Relaxed structures: AuPt on amorphous ZrO2

The learned potential PET-MAD made the oxide and the electrode by melting and quenching. DFT then relaxed the atoms toward forces of 0.1 eV/Å.

A periodic stack of oxide and electrode (Au38O84Pt38Zr42), relaxed in r2SCAN:
202
Lattice="10.5 0 0 0 10.5 0 0 0 27.0893" pbc="T T T"
Zr 1.979 2.637 0.177
Zr 9.336 10.44 0.161
O 0.412 9.248 0.367
Zr 7.137 3.233 0.472
Zr 9.513 5.648 0.491
O 0.371 1.348 0.848
O 3.074 1.098 0.942
O 2.849 8.887 0.945
O 5.571 10.012 0.868
O 0.658 3.942 1.197
O 3.399 6.431 1.171
O 8.336 1.549 1.37
O 5.647 2.02 1.395
O 3.228 3.842 1.412
O 0.729 6.516 1.414
O 5.752 4.601 1.538
O 5.954 7.428 1.514
O 8.146 9.41 1.554
Zr 1.631 10.35 1.84
O 8.346 4.26 1.888
O 8.667 6.779 2.016
Zr 6.722 0.277 2.381
Zr 9.898 2.674 2.404
Zr 4.098 8.167 2.413
Zr 2.009 5.203 2.451
Zr 6.874 5.971 2.732
Zr 5.02 3.19 3.071
O 0.336 9.304 3.209
O 0.932 1.54 3.272
Zr 9.04 8.36 3.261
O 2.867 9.708 3.393
O 2.569 7.072 3.482
O 5.356 9.534 3.457
O 0.383 4.621 3.656
O 6.422 1.763 3.773
O 5.123 6.891 3.758
O 3.381 4.539 4.019
O 7.847 9.867 4.128
O 3.807 1.96 4.221
O 9.123 2.156 4.226
O 6.27 4.508 4.173
O 7.595 7.251 4.244
O 10.278 7.323 4.729
Zr 1.565 8.391 4.722
Zr 6.152 8.421 5.067
Zr 3.855 0.062 5.194
Zr 0.311 1.394 5.256
Zr 3.898 6.247 5.327
Zr 0.105 5.383 5.444
Zr 7.532 1.179 5.485
O 3.801 8.452 5.511
O 1.635 10.281 5.567
Zr 3.159 3.121 5.833
O 1.115 3.203 5.882
O 1.902 6.383 5.915
O 5.882 10.324 5.915
O 8.718 5.093 5.972
O 5.797 6.725 6.216
O 9.296 0.684 6.325
Zr 6.783 4.782 6.255
O 6.877 2.796 6.44
O 4.433 4.539 6.412
O 3.508 1.385 6.667
Au 9.902 0.703 9.025
Au 7.442 2.766 9.015
Au 9.458 5.953 9.022
Au 4.997 8.178 9.042
Au 7.326 0.053 9.061
Au 2.025 0.207 9.135
Au 4.693 0.344 9.108
Au 2.159 2.895 9.12
Au 4.8 3.033 9.149
Au 10.037 3.359 9.087
Au 1.599 5.506 9.116
Au 2.328 8.062 9.13
Au 10.161 8.526 9.085
Pt 6.859 5.425 9.257
Pt 4.244 5.615 9.37
Pt 7.575 7.951 9.596
Pt 6.007 1.604 11.382
Pt 8.6 1.778 11.377
Pt 8.423 4.441 11.414
Pt 0.594 7.033 11.428
Au 3.371 1.62 11.524
Au 0.725 1.796 11.516
Pt 5.803 4.203 11.485
Pt 3.452 9.459 11.46
Pt 6.086 9.479 11.474
Pt 0.841 9.647 11.451
Pt 8.713 9.643 11.487
Pt 3.173 4.279 11.562
Pt 0.546 4.435 11.56
Au 5.856 6.846 11.563
Pt 3.223 6.882 11.556
Pt 8.52 7.012 11.917
Pt 9.595 3.567 13.619
Pt 10.164 8.642 13.559
Au 4.907 0.189 13.68
Pt 7.271 1.934 13.745
Pt 4.612 2.89 13.695
Pt 1.846 3.248 13.708
Pt 4.299 5.536 13.738
Au 2.083 0.21 13.834
Au 9.897 0.804 13.819
Pt 7.001 4.591 13.82
Au 1.487 6.002 13.773
Pt 3.883 8.197 13.786
Pt 7.507 9.783 13.819
Pt 6.701 7.29 14.036
Au 9.346 6.158 14.409
Pt 1.647 8.303 15.189
Au 0.261 2.514 15.839
Pt 2.763 4.83 15.85
Au 3.043 1.994 15.858
Pt 8.111 3.39 15.944
Pt 5.45 4.262 15.946
Pt 5.775 1.539 16.01
Pt 4.699 6.971 15.979
Pt 3.698 9.796 16.017
Au 9.328 8.571 16.14
Pt 6.399 9.212 16.079
Pt 8.335 0.665 16.153
Au 7.522 6.333 16.446
Pt 0.585 6.334 16.586
Au 1.733 8.961 17.897
Au 1.219 3.98 18.019
Au 1.455 1.205 18.073
Au 9.127 4.852 18.099
Pt 9.316 2.195 18.245
Au 3.933 3.646 18.211
Au 2.924 6.373 18.158
Au 4.246 0.9 18.29
Au 4.662 8.628 18.308
Au 6.656 3.23 18.386
Au 5.73 5.916 18.442
Au 9.668 10.07 18.463
Pt 6.977 0.523 18.55
Au 7.365 8.312 18.581
Au 9.953 7.364 18.805
O 2.481 6.911 20.388
O 2.341 0.014 20.559
O 6.802 0.431 20.714
O 4.481 4.639 20.815
O 9.777 6.461 20.913
O 10.083 2.25 20.97
O 1.561 3.962 20.953
Zr 1.585 1.725 21.143
O 8.16 3.981 21.161
O 6.671 6.67 21.163
O 4.887 9.314 21.169
Zr 8.078 1.917 21.287
Zr 2.914 8.671 21.285
Zr 10.17 4.544 21.441
Zr 6.273 4.779 21.547
Zr 2.917 5.427 21.734
Zr 6.725 8.584 21.659
O 3.392 2.064 22.077
Zr 5.018 0.701 22.21
O 8.625 9.088 22.184
O 6.209 2.55 22.27
O 1.23 8.808 22.389
Zr 10.052 7.625 22.574
O 3.685 7.132 22.681
O 1.033 6.072 22.775
O 1.221 1.211 23.155
O 8.606 1.481 23.207
O 3.496 9.783 23.227
O 6.462 10.193 23.219
O 10.378 3.923 23.361
O 5.704 4.99 23.479
O 2.824 4.308 23.599
O 8.868 6.426 23.678
O 6.398 7.701 23.672
Zr 2.755 2.31 24.089
Zr 8.386 10.131 24.079
O 4.683 1.519 24.212
O 7.848 3.882 24.2
Zr 1.54 9.85 24.218
Zr 4.409 8.136 24.307
O 10.147 9.063 24.297
Zr 6.002 3.099 24.4
Zr 1.193 5.17 24.581
Zr 7.218 6.011 24.673
Zr 9.464 2.794 24.754
O 2.428 8.239 25.172
O 1.076 3.192 25.429
O 2.491 0.777 25.525
O 9.555 0.886 25.461
O 5.063 9.558 25.653
O 5.208 6.913 25.897
O 6.558 1.85 26.009
O 2.656 5.637 25.999
O 0.188 6.282 25.989
O 7.902 9.503 25.982
O 3.805 3.057 26.075
O 6.146 4.438 26.074
Zr 4.651 0.852 26.549
O 8.951 3.785 26.529
O 7.887 6.627 26.528
Zr 6.436 8.377 26.888
Zr 4.342 5.057 26.96
Zr 1.841 7.391 27.023

A periodic stack of oxide and electrode (Au38O84Pt38Zr42), relaxed in r2SCAN:
202
Lattice="10.5 0 0 0 10.5 0 0 0 27.637" pbc="T T T"
Zr 6.523 8.411 0.107
Zr 7.829 1.777 0.389
Zr 3.941 10.467 0.353
O 0.018 5.245 0.623
Zr 3.562 3.35 0.653
O 7.017 10.411 0.841
O 7.228 3.748 0.957
O 5.744 6.625 1.096
O 1.692 2.587 1.199
Zr 9.672 6.884 1.161
O 9.595 2.664 1.312
O 4.779 8.91 1.328
O 2.141 10.224 1.301
O 4.535 1.58 1.705
O 7.939 8.208 1.7
O 2.213 7.488 1.763
O 10.252 0.041 1.9
O 3.939 4.797 2.005
Zr 4.088 7.198 2.322
O 8.534 5.671 2.513
Zr 8.28 9.976 2.517
O 7.625 1.625 2.565
Zr 0.7 1.897 2.767
Zr 8.1 3.675 2.869
Zr 1.437 8.972 2.912
O 10.151 7.796 3.065
Zr 5.62 1.31 3.52
O 9.963 3.204 3.748
O 3.394 8.75 3.685
O 6.557 10.029 3.705
O 6.063 3.399 3.788
O 2.453 2.973 3.861
O 1.348 0.33 3.969
Zr 3.966 4.472 4.011
O 5.143 6.373 4.031
O 2.611 5.936 4.212
Zr 8.824 6.646 4.259
O 9.104 10.197 4.438
O 4.056 0.839 4.79
O 8.122 4.616 4.85
O 10.33 5.986 5.318
O 7.537 7.814 5.258
O 1.276 8.583 5.357
O 6.698 1.447 5.491
Zr 3.449 9.487 5.567
Zr 2.677 2.21 5.748
Zr 10.092 3.842 5.737
Zr 7.391 10.04 5.708
O 0.507 1.975 5.802
O 4.356 3.402 5.763
Zr 5.598 7.154 5.827
Zr 0.19 10.428 5.816
Zr 1.786 6.497 5.891
Zr 6.687 3.441 6.044
O 5.464 9.242 6.119
O 1.692 4.319 6.182
O 3.589 7.464 6.289
O 5.982 5.343 6.52
O 2.222 0.291 6.607
O 8.595 3.051 6.794
O 9.022 10.134 6.926
Pt 1.044 4.851 8.095
Pt 6.712 5.874 8.358
Pt 2.224 1.086 8.627
Pt 9.302 6.052 8.612
Pt 9.476 3.213 8.745
Au 10.049 0.499 8.92
Pt 4.547 2.406 8.887
Pt 6.923 3.284 9.071
Au 4.787 10.23 9.065
Au 7.345 0.5 9.352
Au 2.346 9.023 9.413
Au 4.885 7.588 9.604
Au 7.54 8.201 9.65
Au 10.256 8.339 9.606
Au 2.433 6.404 9.801
Pt 2.524 3.683 9.87
Pt 4.93 4.859 10.102
Pt 0.129 4.896 10.564
Pt 7.777 5.372 10.662
Pt 0.525 2.054 10.817
Pt 3.193 1.308 11.007
Pt 5.83 2.001 11.195
Pt 8.446 2.578 11.243
Au 4.034 9.233 11.853
Au 6.75 9.804 11.897
Au 9.43 10.466 11.889
Au 4.107 6.506 12.249
Au 1.307 9.069 12.209
Pt 4.087 3.766 12.406
Au 9.363 7.687 12.357
Au 6.744 7.114 12.54
Au 1.296 6.409 12.573
Pt 1.442 3.754 12.662
Au 6.666 4.315 12.918
Au 9.361 4.923 13.018
Pt 1.631 1.102 13.053
Pt 4.592 1.032 13.279
Pt 7.166 1.629 13.478
Pt 9.755 2.208 13.541
Au 5.432 8.913 14.371
Au 8.23 9.281 14.428
Pt 2.951 5.285 14.479
Au 2.745 7.95 14.49
Pt 3.102 2.659 14.679
Pt 5.692 6.013 14.842
Pt 2.894 0.027 15.074
Au 8.451 6.489 15.138
Au 0.38 9.349 15.213
Pt 7.071 3.61 15.528
Pt 9.712 3.933 15.607
Pt 0.691 1.572 15.678
Au 8.488 1.166 15.844
Pt 0.677 6.545 15.84
Au 5.687 1.149 15.877
Pt 1.74 4.046 16.419
Pt 4.554 3.98 16.355
Pt 3.928 6.734 16.686
Au 6.946 8.422 16.772
Pt 4.321 9.38 16.904
Pt 3.263 1.676 17.217
Pt 6.84 5.531 17.325
Au 9.643 8.334 17.528
Pt 9.501 5.515 17.732
Au 1.885 8.412 17.657
Au 9.438 2.817 18.206
Au 0.651 0.364 18.252
Au 6.734 2.894 18.342
Au 8.496 0.178 18.492
Au 1.733 5.734 18.462
Au 5.876 0.26 18.752
Pt 1.573 2.959 18.829
Au 4.577 5.278 18.878
Au 5.176 7.913 19.006
Au 3.171 0.024 19.246
Au 7.782 7.113 19.234
Pt 4.21 2.69 19.349
O 2.02 6.445 20.664
O 0.95 3.368 20.834
O 4.909 3.398 21.225
O 9.529 6.416 21.242
O 3.404 9.408 21.155
O 8.18 2.142 21.313
O 7.567 8.585 21.269
Zr 7.663 0.018 21.525
Zr 0.56 5.269 21.477
O 9.877 0.09 21.6
Zr 10.123 2.198 21.839
Zr 3.202 7.504 21.825
O 5.838 0.782 21.887
Zr 6.699 3.322 22.164
Zr 3.971 0.335 22.471
O 4.366 6.024 22.546
Zr 8.169 7.085 22.523
O 2.783 1.972 22.599
Zr 3.472 3.902 22.636
O 9.743 3.986 22.729
O 7.202 5.202 22.708
O 1.724 8.131 23.047
O 1.819 5.136 23.093
Zr 0.293 9.772 23.22
O 9.47 8.333 23.491
O 4.308 8.979 23.632
O 10.296 1.427 23.746
O 5.236 3.818 23.678
O 6.524 7.719 23.72
O 7.683 10.457 23.674
O 2.177 10.391 23.916
O 7.542 2.616 23.964
Zr 5.605 6.06 24.347
O 4.711 1 24.401
O 8.803 6.264 24.502
Zr 8.781 4.264 24.589
O 3.036 3.483 24.699
Zr 6.08 9.546 24.701
Zr 2.679 8.463 24.949
O 3.597 6.604 25.008
Zr 2.538 1.53 25.107
Zr 8.784 0.999 25.166
Zr 1.954 5.312 25.271
O 10.304 9.827 25.277
Zr 5.539 2.708 25.419
O 0.154 4.473 25.459
O 6.851 4.619 25.459
O 1.083 7.224 25.467
Zr 9.426 7.853 25.63
O 7.694 9.003 25.956
O 6.839 1.396 26.193
O 5.877 6.918 26.196
O 8.95 2.904 26.261
O 1.034 1.654 26.394
O 5.116 9.533 26.478
O 2.466 9.866 26.453
O 3.864 1.747 26.741
O 5.024 3.996 26.992
O 9.207 0.575 27.145
O 2.262 4.353 27.055
O 8.291 6.653 27.245
Zr 0.27 3.49 27.388
Zr 6.586 5.347 27.435
Zr 0.566 10.293 27.448
O 10.328 8.399 27.545

A periodic stack of oxide and electrode (Au38O84Pt38Zr42), relaxed in r2SCAN:
202
Lattice="10.5 0 0 0 10.5 0 0 0 26.8085" pbc="T T T"
Zr 1.776 5.773 0.104
Zr 8.476 9.414 0.135
O 4.98 10.243 0.112
O 4.224 3.248 0.208
O 9.284 4.302 0.186
Zr 6.783 6.273 0.189
Zr 3.941 8.553 0.228
Zr 8.072 2.568 0.362
O 0.762 1.115 0.481
Zr 2.299 2.496 0.746
O 6.235 1.731 0.931
O 5.062 6.866 0.885
O 8.698 0.755 1.033
O 6.821 4.337 1.13
O 0.269 6.427 1.392
O 2.654 7.263 1.395
O 2.078 4.385 1.544
O 6.964 9.141 1.501
O 8.243 6.724 1.582
O 9.656 9.119 1.925
O 3.838 1.419 1.991
Zr 5.236 3.432 1.961
Zr 5.682 0.116 2.247
Zr 9.3 4.981 2.219
Zr 10.251 0.78 2.33
O 8.894 2.861 2.383
O 4.301 9.078 2.396
Zr 0.885 7.878 2.648
O 1.37 2.12 2.75
O 4.243 4.942 2.898
O 1.362 9.918 2.857
Zr 4.298 6.99 2.996
Zr 7.948 8.199 3.093
O 6.322 6.94 3.329
O 6.179 2.28 3.423
Zr 2.72 0.766 3.619
O 0.19 4.637 3.575
Zr 2.131 4.375 3.75
O 7.948 4.852 3.837
O 2.266 6.679 3.824
O 7.018 9.99 3.774
O 9.872 7.618 4.059
O 9.491 1.081 4.213
O 3.408 2.774 4.242
Zr 8.077 2.842 4.414
O 4.496 0.397 4.639
Zr 6.671 5.924 5.159
O 4.679 6.548 5.189
O 7.57 7.965 5.247
Zr 5.057 2.391 5.344
O 2.911 8.757 5.326
O 1.746 0.773 5.518
O 6.281 3.979 5.561
O 6.998 1.449 5.711
O 2.297 4.871 5.681
Zr 7.048 9.971 5.795
Zr 2.761 6.764 5.926
Zr 10.334 1.067 6.076
O 9.35 2.835 6.086
Zr 9.437 7.556 6.177
O 9.132 9.853 6.333
O 8.456 5.828 6.365
Zr 3.493 10.175 6.488
O 0.871 7.384 6.635
O 5.4 9.418 6.788
O 4.162 1.613 6.937
Pt 9.067 2.721 8.203
Pt 8.692 5.395 8.429
Au 1.197 2.425 8.517
Au 6.089 6.093 8.539
Pt 9.394 10.457 8.502
Au 6.467 3.488 8.643
Au 0.865 5.082 8.64
Au 3.549 5.324 8.601
Au 6.822 0.831 8.737
Pt 0.584 7.764 8.704
Au 3.289 8.072 8.729
Pt 5.936 8.723 8.694
Au 1.599 10.284 8.67
Au 3.878 2.501 8.85
Pt 8.432 8.016 8.808
Au 8.548 2.592 10.785
Pt 10.26 0.273 10.935
Pt 6.843 7.413 10.947
Au 4.67 9.57 10.947
Au 2.498 1.087 10.995
Au 5.54 1.82 11.004
Au 0.722 3.417 11.039
Pt 9.065 5.333 10.991
Pt 7.673 10.046 10.968
Au 3.535 3.993 11.069
Pt 6.367 4.688 11.12
Pt 1.373 6.136 11.145
Pt 4.122 6.769 11.108
Pt 9.734 7.96 11.054
Pt 1.877 8.784 11.08
Au 7.25 1.357 13.11
Au 10 2.025 13.235
Pt 5.71 6.236 13.241
Pt 8.449 6.908 13.205
Au 6.32 9.002 13.187
Pt 9.131 9.671 13.231
Au 4.177 0.568 13.27
Au 2.294 2.754 13.331
Au 5.218 3.443 13.342
Pt 8.004 4.144 13.282
Pt 2.987 5.533 13.328
Pt 0.699 7.647 13.329
Pt 3.439 8.286 13.281
Pt 1.352 10.387 13.266
Au 0.227 4.873 13.386
Au 6.013 0.159 15.382
Pt 7.194 5.849 15.403
Pt 8.794 0.817 15.459
Au 3.981 2.303 15.529
Pt 6.945 2.982 15.485
Pt 4.501 5.26 15.532
Pt 9.909 6.513 15.511
Au 5.12 7.97 15.507
Pt 8.037 8.597 15.457
Pt 0.189 9.249 15.514
Au 1.082 1.556 15.589
Pt 9.569 3.699 15.592
Au 2.954 9.876 15.587
Pt 1.881 4.369 15.676
Au 2.218 7.11 15.659
Pt 5.766 1.669 17.622
Pt 0.49 5.383 17.728
Pt 8.425 5.702 17.704
Au 5.772 4.298 17.813
Au 8.486 0.449 17.949
Pt 8.323 3.11 17.863
Pt 3.133 5.305 17.927
Au 5.939 6.908 17.938
Au 0.718 0.138 18.004
Au 0.612 8.002 18.018
Pt 8.412 8.281 17.956
Au 0.509 2.795 18.07
Au 3.378 7.985 18.087
Au 5.928 9.536 18.064
Au 3.22 2.7 18.15
Au 3.422 0.112 18.278
O 8.155 0.491 20.048
O 7.955 3.188 19.985
Zr 6.536 1.703 20.087
O 3.149 5.247 20.051
O 5.954 6.667 20.464
O 1.326 7.503 20.464
Zr 1.206 5.529 20.817
O 0.53 0.069 20.909
O 5.09 2.936 20.903
Zr 4.954 4.966 20.885
O 7.786 8.512 20.887
O 0.432 3.447 20.965
Zr 5.569 8.634 20.977
O 5.556 0.194 21.161
O 9.569 5.647 21.278
Zr 9.094 10.073 21.543
Zr 8.983 3.651 21.623
O 3.735 8.171 21.719
Zr 1.737 9.041 21.743
O 2.895 0.347 21.934
Zr 7.961 6.76 21.898
O 7.02 4.905 21.993
Zr 1.157 1.723 22.128
O 9.395 1.638 22.326
O 2.885 2.834 22.346
O 10.23 8.534 22.346
Zr 4.487 1.512 22.505
O 2.007 5.604 22.645
O 6.725 2.226 22.691
O 4.565 5.258 22.892
O 6.072 7.928 22.854
O 7.896 10.079 23.205
O 0.79 3.299 23.635
Zr 3.725 7.121 23.604
O 1.923 8.138 23.637
O 0.916 0.41 23.682
O 8.568 3.834 23.714
O 8.667 6.915 23.711
Zr 6.316 4.119 23.838
Zr 8.095 1.474 24.041
Zr 2.677 4.109 23.986
O 5.163 0.372 24.149
O 4.519 2.991 24.226
Zr 10.404 7.716 24.24
Zr 6.384 9.184 24.486
Zr 10.087 4.038 25.088
O 4.621 8.19 25.068
O 6.492 5.442 25.23
O 3.075 5.894 25.186
O 0.309 6.033 25.343
O 6.823 2.659 25.37
O 9.411 2.113 25.544
Zr 1.279 0.107 25.595
O 7.458 0.133 25.61
O 10.054 9.17 25.585
O 2.91 1.33 25.838
Zr 5.019 1.578 25.936
O 7.327 8.022 25.919
O 1.605 3.821 25.951
O 2.177 9.014 26.299

A periodic stack of oxide and electrode (Au38O84Pt38Zr42), relaxed in r2SCAN:
202
Lattice="10.5 0 0 0 10.5 0 0 0 27.5213" pbc="T T T"
Zr 7.188 5.717 0.247
Zr 8.979 9.079 0.235
Zr 3.722 7.427 0.385
O 5.003 9.029 0.403
O 2.742 0.51 0.489
Zr 10.038 4.033 0.623
O 8.649 2.381 0.681
O 1.298 2.73 0.756
Zr 6.586 2.316 0.995
O 5.304 6.302 1.035
O 2.087 8.415 1.023
O 0.137 0.037 1.121
O 7.52 7.726 1.054
O 0.976 5.131 1.432
O 9.973 7.894 1.542
O 5.496 0.738 1.569
O 6.457 4.252 1.652
O 8.631 5.328 1.822
O 8.041 10.15 1.76
O 3.44 3.887 1.882
Zr 1.13 6.937 2.235
Zr 6.117 9.366 2.165
Zr 2.148 10.162 2.287
Zr 9.4 1.145 2.522
O 3.247 6.71 2.543
O 9.994 3.18 2.727
Zr 4.731 5.164 2.708
Zr 1.786 2.973 2.842
O 7.483 2.036 2.998
Zr 8.504 7.206 2.979
O 3.951 9.39 3.087
O 3.202 1.405 3.235
O 0.856 1.015 3.402
Zr 7.91 4.046 3.392
O 6.453 7.825 3.485
O 10.371 6.531 3.715
O 1.534 8.594 3.754
O 5.786 3.949 3.95
O 6.246 10.414 4.059
O 2.059 4.301 4.234
O 7.927 5.76 4.406
O 9.158 0.792 4.535
Zr 3.451 7.653 4.509
O 8.769 8.425 4.58
Zr 4.22 0.417 4.713
O 4.463 5.91 4.701
Zr 7.284 1.424 5.124
O 8.083 3.359 5.349
Zr 0.142 7.767 5.414
Zr 6.8 8.592 5.463
Zr 0.494 0.823 5.6
O 5.247 1.957 5.593
O 4.648 8.889 5.574
O 2.01 6.849 5.7
Zr 4.837 4.067 5.823
O 2.552 0.575 5.866
O 0.456 2.909 5.935
Zr 1.389 4.74 6.08
O 0.189 9.513 6.312
O 10.114 5.955 6.361
O 7.238 10.325 6.391
Zr 8.109 5.256 6.493
O 7.324 7.115 6.649
O 3.125 4.263 6.843
O 6.24 4.586 6.972
Pt 10.449 2.46 7.914
Pt 2.26 0.976 7.968
Au 8.144 0.682 8.05
Pt 8.973 4.471 9.158
Au 7.708 7.097 9.228
Au 2.425 7.015 9.274
Au 5.069 7.064 9.326
Au 3.889 9.61 9.315
Au 6.385 4.421 9.608
Au 1.082 4.521 9.632
Au 1.213 9.545 9.634
Au 3.729 4.481 9.665
Au 10.296 6.979 9.692
Pt 6.469 9.522 9.896
Pt 6.412 1.714 9.967
Pt 3.833 1.766 9.982
Pt 9.103 1.874 10.094
Pt 9.109 9.537 10.073
Pt 1.223 1.818 10.163
Au 8.143 5.708 11.639
Au 5.151 5.743 11.824
Au 2.512 8.402 11.873
Pt 5.133 8.384 11.925
Pt 5.114 3.12 12.036
Au 2.205 5.767 11.99
Pt 5.115 0.501 12.052
Pt 7.75 0.471 12.123
Au 7.779 3.134 12.092
Pt 7.805 8.32 12.051
Pt 2.494 0.521 12.18
Pt 10.355 0.537 12.172
Pt 2.498 3.145 12.202
Au 10.386 3.323 12.222
Pt 10.416 8.372 12.176
Au 9.185 6.749 14.026
Pt 6.551 4.401 14.089
Au 6.546 7.024 14.067
Pt 3.877 7.113 14.079
Pt 6.362 1.788 14.233
Pt 3.854 4.463 14.159
Pt 1.265 7.113 14.231
Pt 3.785 9.72 14.195
Au 6.546 9.681 14.243
Pt 1.069 9.92 14.245
Au 1.172 4.166 14.522
Au 3.325 1.848 14.577
Au 9.035 0.453 14.658
Au 9.077 3.316 14.759
Pt 0.849 1.667 15.736
Au 8.181 8.463 16.119
Pt 5.147 3.148 16.197
Au 7.918 5.517 16.198
Pt 5.272 5.782 16.191
Pt 2.647 5.853 16.212
Pt 0.026 5.824 16.332
Pt 5.162 8.456 16.271
Pt 5.079 0.542 16.379
Pt 0.43 8.509 16.354
Pt 2.572 10.099 16.531
Pt 7.472 1.829 16.639
Au 9.598 0.239 17.476
Au 9.81 3.098 17.493
Au 2.526 2.048 17.919
Pt 6.875 9.884 18.19
Pt 4.039 4.423 18.273
Au 6.669 7.128 18.319
Au 3.874 7.16 18.304
Au 6.744 4.249 18.37
Au 1.43 4.516 18.412
Au 9.271 5.558 18.695
Au 1.18 7.267 18.656
Pt 4.204 9.855 18.669
Au 5.193 1.938 18.838
Au 9.136 8.362 18.794
Au 1.402 10.069 18.918
Au 7.955 1.781 19.257
O 8.195 5.42 20.637
O 4.421 9.087 20.72
O 0.243 9.891 20.926
O 2.078 7.351 21.005
Zr 3.517 0.456 21.179
O 2.801 2.275 21.23
O 4.108 5.481 21.158
Zr 2.524 4.183 21.343
O 0.586 4.507 21.275
Zr 6.279 5.267 21.276
O 6.024 7.292 21.419
O 7.862 0.145 21.666
O 5.798 3.359 21.696
O 8.735 2.662 21.78
Zr 6.327 9.278 21.804
Zr 3.906 7.369 21.912
O 5.313 0.627 22.124
Zr 9.85 0.765 22.14
Zr 9.325 4.734 22.122
Zr 0.738 8.236 22.153
Zr 6.906 1.968 22.502
O 2.439 9.949 22.543
O 10.014 6.734 22.98
O 7.284 5.172 23.061
O 0.602 1.939 23.171
O 4.781 8.741 23.282
O 2.43 4.429 23.382
O 10.255 9.612 23.377
O 2.284 7.559 23.611
O 7.284 8.725 23.614
O 4.794 6.163 23.734
O 8.459 1.026 24.048
O 9.603 4.299 24.147
O 6.697 2.773 24.354
Zr 2.988 9.393 24.437
Zr 0.971 3.345 24.451
Zr 6.1 4.707 24.734
Zr 8.793 9.594 24.739
Zr 3.109 5.918 24.914
Zr 9.897 6.187 25.09
Zr 5.879 8.272 25.085
O 1.128 5.392 25.408
O 4.685 10.146 25.365
O 4.264 4.327 25.515
O 1.673 10.256 25.59
Zr 8.149 2.163 25.818
O 3.806 7.764 25.768
O 2.217 2.493 25.862
O 6.572 6.438 25.857
O 9.752 8.081 25.871
O 10.197 2.772 26.19
O 7.351 9.08 26.197
O 9.405 0.26 26.392
O 7.09 3.938 26.571
O 6.723 1.167 26.78
Zr 0.89 1.036 26.901
O 9.185 5.477 26.868
O 2.98 5.728 27.099
Zr 4.627 0.486 27.194
Zr 3.128 3.677 27.296
O 4.708 2.541 27.474
